Relaxed structures from a DFT study of the aqueous cleavage of the Si-Si bond of SiH2(OH)-SiH2F (a cluster model of silicon) by water; 3 further explicit waters

They can include metastable forms and fragments. Learned potentials proposed many of the starting structures.

The reactants' complex (1 F, 13 H, 5 O and 2 Si atoms, singlet), relaxed in B3LYP-D4 in a continuum of water:
21
pbc="F F F"
O -0.977 -0.645 1.116
Si -0.509 0.708 1.973
Si 0.646 2.22 0.587
F -0.376 3.532 0.447
O -2.343 -0.064 -1.243
O 2.307 0.301 0.65
O -0.232 -1.071 -2.686
O 0.937 -1.834 -0.377
H -0.273 -1.164 0.644
H 0.33 0.327 3.141
H -1.777 1.296 2.476
H 0.79 1.8 -0.823
H 1.861 2.845 1.154
H -3.181 -0.546 -1.307
H -1.981 -0.292 -0.356
H 2.684 0.059 1.509
H 1.953 -0.538 0.272
H -1.06 -0.724 -2.267
H -0.524 -1.774 -3.285
H 1.155 -2.777 -0.337
H 0.571 -1.659 -1.285

The products' complex (1 F, 13 H, 5 O and 2 Si atoms, singlet), relaxed in B3LYP-D4 in a continuum of water:
21
pbc="F F F"
O 0.221 -1.52 0.822
Si 0.585 -0.233 1.79
Si -1.62 1.886 -0.235
F -3.024 2.34 -0.986
O 1.609 -1.368 -1.614
O -2.329 -1.796 0.053
O 2.262 1.245 -1.091
O 0.558 1.191 0.955
H -0.725 -1.645 0.531
H -0.412 -0.086 2.871
H 1.946 -0.5 2.301
H -1.071 0.867 -1.146
H -2.091 1.374 1.064
H 2.332 -2.014 -1.629
H 1.131 -1.54 -0.771
H -2.44 -1.553 -0.88
H -2.662 -2.706 0.112
H 2.142 0.3 -1.363
H 3.196 1.324 -0.842
H -0.85 3.141 -0.172
H 1.239 1.291 0.228

An intermediate (1 F, 13 H, 5 O and 2 Si atoms, singlet), relaxed in B3LYP-D4 in a continuum of water:
21
pbc="F F F"
O -0.151 2.122 0.2
Si 0.766 1.152 1.28
Si 2.299 -0.404 0.57
F 2.046 -2.064 0.576
O -1.379 -1.456 -1.838
O -1.785 1.04 -1.631
O -0.845 -2.174 0.433
O -0.645 0.125 1.607
H 0.367 2.834 -0.204
H 2.135 1.895 0.788
H 0.917 1.682 2.668
H 3.535 -0.229 1.382
H 2.642 -0.129 -0.853
H -2.208 -1.873 -2.129
H -1.547 -0.431 -1.778
H -1.61 1.512 -2.46
H -1.175 1.449 -0.955
H 0.067 -2.516 0.459
H -1.135 -1.822 -0.813
H -0.807 -1.291 0.937
H -1.487 0.582 1.761

A reactant or product on its own (1 F, 5 H, 1 O and 2 Si atoms, singlet), relaxed in B3LYP-D4 in a continuum of water:
9
pbc="F F F"
O 1.495 1.195 0.272
Si 0.272 0.236 0.867
Si -0.855 -0.619 -1.01
F 0.168 -1.579 -1.859
H 2.091 1.636 0.898
H -0.682 1.024 1.694
H 0.817 -0.864 1.706
H -2.007 -1.469 -0.621
H -1.299 0.441 -1.947
